Relaxed surfaces of InAuCd (R-3m)

Miller indices refer to the conventional cell with roughly a = 4.6 Å, c = 22.6 Å. A slab's termination, or an adsorbate's site, needn't be the most stable one. Unless it was free, the lattice is the bulk crystal's, which may come from another functional.

A (01-12) slab (8 Au, 8 Cd and 8 In atoms), relaxed in r2SCAN:
24
Lattice="4.6257 0 0 0 7.9602 0 0 0 27.6378" pbc="T T F"
In 0 2.656 7.146
Cd 2.313 6.669 7.576
Au 2.313 1.414 8.109
Au 0 5.242 8.221
Cd 0 0.008 9.043
In 2.313 4.001 9.136
In 2.313 1.263 10.952
Cd 0 5.332 11.088
Au 0 0.053 11.906
Au 2.313 3.904 11.928
Cd 2.313 6.575 12.846
In 0 2.69 12.931
In 0 7.854 14.706
Cd 2.313 3.969 14.792
Au 0 2.531 15.732
Au 2.313 6.641 15.71
Cd 0 5.212 16.549
In 2.313 1.321 16.686
In 2.313 6.544 18.502
Cd 0 2.576 18.595
Au 0 5.302 19.417
Au 2.313 1.17 19.529
Cd 2.313 3.875 20.062
In 0 7.888 20.492

A (0001) slab (4 Au, 4 Cd and 4 In atoms), relaxed in r2SCAN:
12
Lattice="4.6257 0 0 -2.3129 4.006 0 0 0 27.3555" pbc="T T F"
In 0 0 7.21
Au 2.313 1.335 7.941
Cd 0 2.671 9.014
Cd 2.313 1.335 10.765
Au 0 2.671 11.836
In 0 0 12.689
In 0 2.671 14.667
Au 0 0 15.519
Cd 2.313 1.335 16.59
Cd 0 0 18.342
Au 2.313 1.335 19.414
In 0 2.671 20.145

A (01-15) slab (10 Au, 10 Cd and 10 In atoms), relaxed in r2SCAN:
30
Lattice="4.6257 0 0 2.3129 10.0404 0 0 0 28.5227" pbc="T T F"
Au 2.314 8.445 7.719
In 4.627 6.894 7.757
Cd 4.627 10.009 7.751
In 4.631 3.985 8.409
Au 2.316 2.509 8.974
Cd 4.629 0.886 9.357
Cd 2.317 7.699 10.402
Au 4.63 6.088 10.513
In 2.318 4.582 10.838
In 2.321 1.405 11.595
Au 2.319 9.963 12.041
Cd 4.632 8.275 12.367
Cd 4.63 5.191 13.215
Au 2.313 3.536 13.442
In 4.623 2.037 13.918
In 2.315 8.821 14.605
Au 4.625 7.322 15.081
Cd 2.309 5.668 15.308
Cd 2.307 2.584 16.156
Au 4.62 0.896 16.482
In 4.617 9.453 16.928
In 4.621 6.276 17.684
Au 2.308 4.771 18.01
Cd 4.621 3.16 18.121
Cd 2.31 9.973 19.166
Au 4.622 8.35 19.549
In 2.308 6.874 20.114
Cd 2.311 0.849 20.771
Au 4.624 2.414 20.804
In 2.312 3.965 20.766

A (12-32) slab (14 Au, 14 Cd and 14 In atoms), relaxed in r2SCAN:
42
Lattice="9.2066 0 0 -2.2342 10.0582 0 0 0 24.1535" pbc="T T F"
In 6.957 1.813 7.406
Cd 2.272 1.99 7.714
Au -0.064 3.463 7.683
Au 4.703 3.4 7.775
In 6.894 5.149 7.807
Cd 2.358 4.985 7.875
In 2.382 7.905 8.488
Cd 6.93 8.021 8.66
Au 0.124 9.529 9.014
Au 4.601 9.553 8.956
Cd 0.023 0.978 9.432
In 4.587 1.08 9.466
In 0.048 4.267 10.289
Cd 4.618 4.367 10.391
Au 6.991 5.844 10.618
Au 2.286 5.897 10.604
Cd 4.661 7.432 10.86
In 0.02 7.503 10.906
In 6.964 0.461 11.619
Cd 2.288 0.561 11.734
Au -0.03 2.134 12.066
Au 4.678 2.09 12.088
Cd 2.36 3.662 12.419
In 6.891 3.763 12.534
In 2.394 6.779 13.248
Cd 6.959 6.849 13.293
Au 0.128 8.385 13.55
Au 4.63 8.437 13.536
Cd 7.002 9.915 13.763
In 2.366 10.015 13.865
In 0.061 3.144 14.687
Cd 4.626 3.246 14.722
Au 2.291 4.753 15.139
Au 7.02 4.728 15.198
Cd 4.691 6.261 15.493
In 0.032 6.376 15.666
In 4.727 9.133 16.347
Cd 0.056 9.297 16.279
Au -0.054 0.823 16.378
Cd 2.376 2.233 16.439
Au 4.713 0.761 16.471
In 6.898 2.41 16.748

A (13-44) slab (20 Au, 20 Cd and 20 In atoms), relaxed in r2SCAN:
60
Lattice="9.2066 0 0 0.0899 13.847 0 0 0 25.3085" pbc="T T F"
In 6.917 1.817 7.31
Cd 2.277 1.952 7.732
Au 9.122 3.403 7.854
Au 4.696 3.374 7.954
Cd 2.337 4.892 8.204
In 6.89 5.068 8.186
In 4.702 11.649 8.327
Cd 9.241 11.784 8.724
Au 6.914 13.27 8.762
Au 2.451 13.223 8.936
In 2.371 7.673 9.178
Cd 6.937 7.785 9.341
Cd 9.204 0.875 9.368
In 4.603 0.951 9.473
Au 4.586 9.249 9.777
Au 0.127 9.22 9.884
Cd 6.966 10.733 10.319
In 2.362 10.816 10.424
In 9.222 3.882 10.558
Cd 4.612 3.952 10.691
Au 2.262 5.433 11.051
Au 6.967 5.412 11.079
Cd 4.64 6.942 11.455
In 9.2 7.012 11.538
In 7.039 13.825 11.526
Cd 2.291 0.068 11.706
Au 9.159 1.583 12.142
Au 4.684 1.538 12.22
In 4.733 9.904 12.52
Cd 2.348 3.043 12.654
Cd 0.066 10.016 12.655
In 6.887 3.156 12.789
Au 6.937 11.522 13.088
Au 2.461 11.476 13.167
Cd 0.123 12.991 13.602
In 2.421 6.048 13.77
In 4.671 13.082 13.783
Cd 6.981 6.117 13.853
Au 4.654 7.647 14.23
Au 0.152 7.626 14.258
Cd 7.009 9.107 14.618
In 2.399 9.177 14.751
In 0.052 2.243 14.885
Cd 4.655 2.327 14.99
Au 2.287 3.839 15.425
Au 7.035 3.81 15.532
In 7.017 12.108 15.836
Cd 2.416 12.185 15.94
Cd 4.684 5.274 15.967
In 0.043 5.386 16.13
Au 9.26 13.684 16.373
Au 4.796 13.636 16.547
Cd 2.379 1.276 16.584
In 6.919 1.41 16.982
In 4.731 7.991 17.122
Cd 0.077 8.168 17.105
Au 6.924 9.686 17.355
Au 2.499 9.657 17.454
Cd 0.137 11.107 17.577
In 4.704 11.242 17.998

A (21-34) slab (14 Au, 14 Cd and 14 In atoms), relaxed in r2SCAN:
42
Lattice="7.9602 0 0 2.6881 11.9397 0 0 0 24.5846" pbc="T T F"
In 6.161 7.232 7.697
In 4.648 11.448 7.806
Cd 1.103 2.299 7.938
Cd 8.243 5.023 8.133
Au 4.14 8.886 8.69
Au 6.827 9.87 8.684
Au 6.462 2.869 8.8
In 5.284 0.416 9.172
In 3.83 3.668 9.216
Cd 2.694 6.555 9.237
Cd 9.491 9.481 9.272
Au 7.983 7.157 10.038
Au 2.696 1.217 10.058
Cd 8.008 1.723 10.906
In 6.682 4.749 10.855
In 5.361 7.762 10.925
Cd 3.992 10.765 10.904
Au 4.029 5.352 11.51
Au 9.242 11.318 11.52
In 3.913 0.066 12.297
Cd 2.641 3.008 12.312
Cd 1.392 5.941 12.273
In 8.079 8.883 12.288
Au 7.963 3.597 13.074
Au 5.438 9.57 13.064
In 6.631 1.187 13.66
In 5.31 4.199 13.73
Cd 3.984 7.226 13.679
Cd 2.728 10.124 13.681
Au 4.009 1.792 14.547
Au 9.296 7.732 14.527
Cd 1.338 2.394 15.348
Cd 5.189 11.408 15.313
In 8.163 5.281 15.368
In 6.708 8.533 15.413
Au 5.53 6.08 15.785
Au 7.852 0.063 15.895
Au 7.853 11.018 15.9
Cd 3.749 3.926 16.452
Cd 2.929 6.649 16.647
In 10.032 9.441 16.778
In 5.831 1.717 16.887

A (0 1 -1 14) slab (14 Au, 14 Cd and 14 In atoms), relaxed in r2SCAN:
42
Lattice="4.6257 0 0 0 20.1426 0 0 0 24.1702" pbc="T T F"
In 2.313 13.375 7.511
Cd 0 3.551 7.619
Au 2.313 5.11 7.692
In 0 6.72 7.695
Au 0 14.842 7.834
Cd 2.313 16.494 8.086
In 0 9.604 8.597
Cd 2.313 19.497 8.687
Au 0 0.987 9.018
Au 2.313 11.101 9.064
In 2.313 2.526 9.173
Cd 0 12.643 9.748
In 2.313 5.963 10.297
Cd 0 15.82 10.437
Au 0 7.433 10.543
Au 2.313 17.443 10.734
In 0 18.992 10.832
Cd 2.313 9.038 10.969
In 0 2.088 11.644
Cd 2.313 12.127 11.734
Au 2.313 3.627 11.776
Cd 0 5.237 12.436
Au 0 13.737 12.394
In 2.313 15.276 12.526
Cd 0 8.325 13.201
In 2.313 18.514 13.338
Au 0 20.063 13.436
Au 2.313 9.93 13.627
Cd 2.313 1.544 13.733
In 0 11.401 13.873
Cd 2.313 4.721 14.422
In 0 14.838 14.997
Au 0 6.262 15.106
Au 2.313 16.376 15.153
Cd 0 18.009 15.483
In 2.313 7.76 15.573
Cd 0 0.869 16.084
Au 2.313 2.521 16.337
In 2.313 10.643 16.475
Au 0 12.253 16.478
Cd 2.313 13.813 16.551
In 0 3.989 16.659

A (2 1 -3 13) slab (18 Au, 18 Cd and 18 In atoms), relaxed in r2SCAN:
54
Lattice="10.3034 0 0 3.1151 11.8355 0 0 0 25.1298" pbc="T T F"
In 6.416 7.619 7.767
In 3.551 7.089 7.946
Cd 10.823 7.022 8.138
Cd 9.124 9.356 8.46
Au 6.499 2.581 8.665
Cd 12.083 9.686 8.774
Au 6.474 10.192 8.783
Au 2.194 4.995 9.008
In 5.217 0.302 9.125
In 4.161 11.639 9.25
Au 8.39 6.847 9.507
Cd 8.696 1.184 9.571
In 4.189 3.404 9.938
Cd 1.075 2.659 9.973
Au 4.208 8.937 9.979
In 7.391 4.462 10.34
Au 10.35 10.842 10.641
Au 3.125 0.924 10.894
Cd 10.423 5.398 10.86
Cd 3.125 6.624 11.201
In 6.211 7.439 11.205
In 9.401 8.409 11.639
Au 9.268 2.967 11.793
Cd 12.497 9.432 12.003
Au 5.201 4.914 12.087
Cd 5.123 10.456 12.216
In 8.211 11.427 12.383
In 8.322 0.493 12.746
Cd 1.107 1.463 12.913
Au 11.333 7.005 13.042
Cd 4.037 2.488 13.127
Au 7.266 8.953 13.337
In 7.133 3.51 13.491
In 10.323 4.48 13.925
Cd 3.106 5.296 13.929
Au 3.105 10.995 14.236
Cd 6.11 6.521 14.269
Au 6.184 1.077 14.489
In 9.143 7.458 14.789
Au 2.022 2.983 15.15
In 12.344 8.515 15.192
Cd 5.155 9.26 15.157
Au 8.144 5.073 15.623
Cd 7.838 10.736 15.559
In 2.07 0.281 15.88
In 11.317 11.617 16.005
Au 4.036 6.925 16.122
Au 10.06 1.727 16.347
Cd 4.451 2.233 16.356
Au 10.035 9.338 16.465
Cd 7.41 2.563 16.67
Cd 5.711 4.897 16.992
In 2.679 4.831 17.184
In 10.117 4.301 17.362

A (0 1 -1 11) slab (12 Au, 12 Cd and 12 In atoms), relaxed in r2SCAN:
36
Lattice="4.6257 0 0 2.3129 16.4921 0 0 0 24.946" pbc="T T F"
In 4.622 7.391 7.492
Cd 4.622 4.238 7.612
Au 2.31 5.794 7.606
In 4.631 10.362 8.061
Au 2.316 11.82 8.515
Cd 4.625 13.442 8.762
Cd 2.307 0.101 9.011
Au 4.62 1.766 9.195
In 2.308 3.316 9.207
In 2.316 6.975 10.081
Au 4.629 8.492 10.212
Cd 2.316 10.051 10.712
Cd 2.313 13.142 11.023
Au 4.623 14.784 11.214
In 2.308 16.355 11.258
In 4.625 3.155 11.698
Au 2.311 4.689 11.68
Cd 4.624 6.363 12.168
Cd 4.628 9.654 12.778
In 4.626 12.862 13.248
Au 2.315 11.329 13.266
Au 4.628 1.233 13.732
In 4.631 16.154 13.688
Cd 2.313 2.875 13.923
Cd 2.309 5.966 14.234
Au 4.623 7.525 14.734
In 2.31 9.042 14.865
In 2.318 12.701 15.739
Au 4.632 14.251 15.751
Cd 2.319 15.916 15.935
Cd 4.626 2.575 16.184
Au 2.31 4.197 16.431
In 4.62 5.655 16.885
Au 2.316 10.223 17.34
Cd 4.629 11.779 17.333
In 4.63 8.626 17.454

A (0 2 -2 13) slab (16 Au, 16 Cd and 16 In atoms), relaxed in r2SCAN:
48
Lattice="4.6257 0 0 2.3129 22.9407 0 0 0 25.7594" pbc="T T F"
In 4.622 5.656 7.594
Au 2.309 7.224 7.596
Cd 4.622 8.8 7.705
In 2.308 15.594 8.631
Au 4.62 17.127 8.762
In 2.311 12.619 8.918
Cd 2.308 18.686 8.985
Au 4.624 11.111 9.302
Cd 2.312 9.449 9.467
Au 4.624 4.206 9.938
In 2.314 2.656 9.999
Cd 2.311 5.866 10.066
In 4.622 22.575 10.185
Au 2.312 21.033 10.547
Cd 4.626 19.391 10.659
Au 2.314 14.411 11.265
Cd 4.626 16.024 11.309
In 4.628 12.883 11.445
In 4.623 9.572 11.713
Cd 4.627 6.31 11.937
Au 2.313 8.011 11.919
Cd 4.627 3.024 12.48
Au 2.316 1.356 12.573
In 2.317 22.779 12.726
In 2.308 19.621 13.034
Au 4.623 18.104 13.186
Cd 2.311 16.436 13.279
Au 4.626 11.448 13.841
Cd 2.312 13.149 13.822
In 2.315 9.888 14.046
In 2.311 6.577 14.314
Cd 2.312 3.435 14.45
Au 4.625 5.049 14.495
Cd 2.313 0.068 15.101
Au 2.314 21.367 15.213
In 4.629 19.825 15.574
Cd 4.627 13.594 15.693
Au 2.315 15.254 15.822
In 4.625 16.804 15.76
Cd 4.627 10.01 16.293
Au 2.315 8.349 16.458
Cd 4.63 0.774 16.774
In 4.628 6.841 16.842
Au 2.319 2.332 16.997
In 4.63 3.866 17.128
Cd 2.317 10.66 18.055
Au 4.63 12.235 18.164
In 2.316 13.804 18.165

A (12-35) slab (16 Au, 16 Cd and 16 In atoms), relaxed in r2SCAN with the first 19 atoms held:
48
Lattice="7.9602 0 0 1.344 12.1645 0 0 0 26.2261" pbc="T T F"
Au 5.244 8.216 10.962
In 4.036 5.711 11.183
In 1.236 0.743 11.495
Au 1.372 10.402 11.716
Cd 7.898 7.922 11.861
Cd 5.334 2.929 12.253
Au 3.9 0.449 12.397
In 4.036 10.108 12.618
In 1.236 5.14 12.93
Au 7.988 2.635 13.151
Cd 6.554 0.155 13.296
Cd 5.334 7.326 13.688
Au 3.9 4.846 13.832
In 2.692 2.341 14.053
In 1.236 9.538 14.365
Au 7.988 7.033 14.586
Cd 6.554 4.553 14.731
Cd 5.334 11.724 15.123
Au 3.9 9.244 15.267
In 4.14 12.106 7.028
Au 3.227 9.611 7.659
In 5.81 8.883 8.241
Au 6.621 11.517 8.206
Cd 6.684 1.771 8.267
In 2.626 4.12 8.606
Au 1.407 1.589 8.808
Cd 1.338 11.215 8.933
Cd 6.7 6.255 9.384
Au 5.258 3.83 9.525
In 4.003 1.316 9.77
In 2.575 8.465 10.035
Au 1.384 6 10.259
Cd 7.937 3.559 10.411
Cd 6.678 10.667 10.899
In 2.666 6.756 15.388
In 7.909 1.808 15.851
Au 8.03 11.432 16.032
Cd 6.556 9.006 16.176
Cd 3.987 3.996 16.582
Au 2.559 1.5 16.741
In 2.661 11.193 17.084
Cd 5.272 1.385 17.223
Au 6.694 3.897 17.432
In 7.966 6.545 17.391
Au 2.584 6.025 18.075
Cd 3.556 8.627 18.052
In 1.357 3.566 18.222
Cd 5.292 6.244 18.308

A (0 1 -1 14) slab (14 Au, 14 Cd and 14 In atoms), relaxed in r2SCAN:
42
Lattice="4.6257 0 0 0 20.1426 0 0 0 25.4286" pbc="T T F"
In 0 7.159 7.123
Au 2.313 8.659 7.519
Cd 0 10.124 8.143
In 2.313 3.514 8.683
Au 0 5.029 8.86
Cd 0 14 9.012
Au 2.313 15.545 9.289
In 0 17.108 9.255
Cd 2.313 6.608 9.444
Cd 2.313 10 10.08
In 0 19.957 10.056
Au 2.313 1.307 10.382
Au 0 11.611 10.493
Cd 0 2.914 10.773
In 2.313 13.128 10.845
Cd 0 6.259 11.412
In 2.313 16.439 11.881
Au 2.313 7.871 11.965
Au 0 17.92 12.109
In 0 9.422 12.261
Cd 2.313 19.539 12.458
Cd 2.313 2.482 12.971
In 0 12.598 13.168
Au 0 4.1 13.32
In 2.313 5.581 13.547
Au 2.313 14.149 13.463
Cd 0 15.761 14.017
In 2.313 8.892 14.584
Cd 0 19.106 14.656
Au 0 10.409 14.936
Au 2.313 0.571 15.046
Cd 2.313 12.021 15.349
In 0 2.063 15.372
Cd 2.313 15.413 15.984
Au 2.313 6.476 16.139
In 0 4.912 16.173
Cd 0 8.02 16.417
Au 0 16.991 16.569
In 2.313 18.506 16.746
Cd 0 11.896 17.285
Au 2.313 13.362 17.909
In 0 14.861 18.305
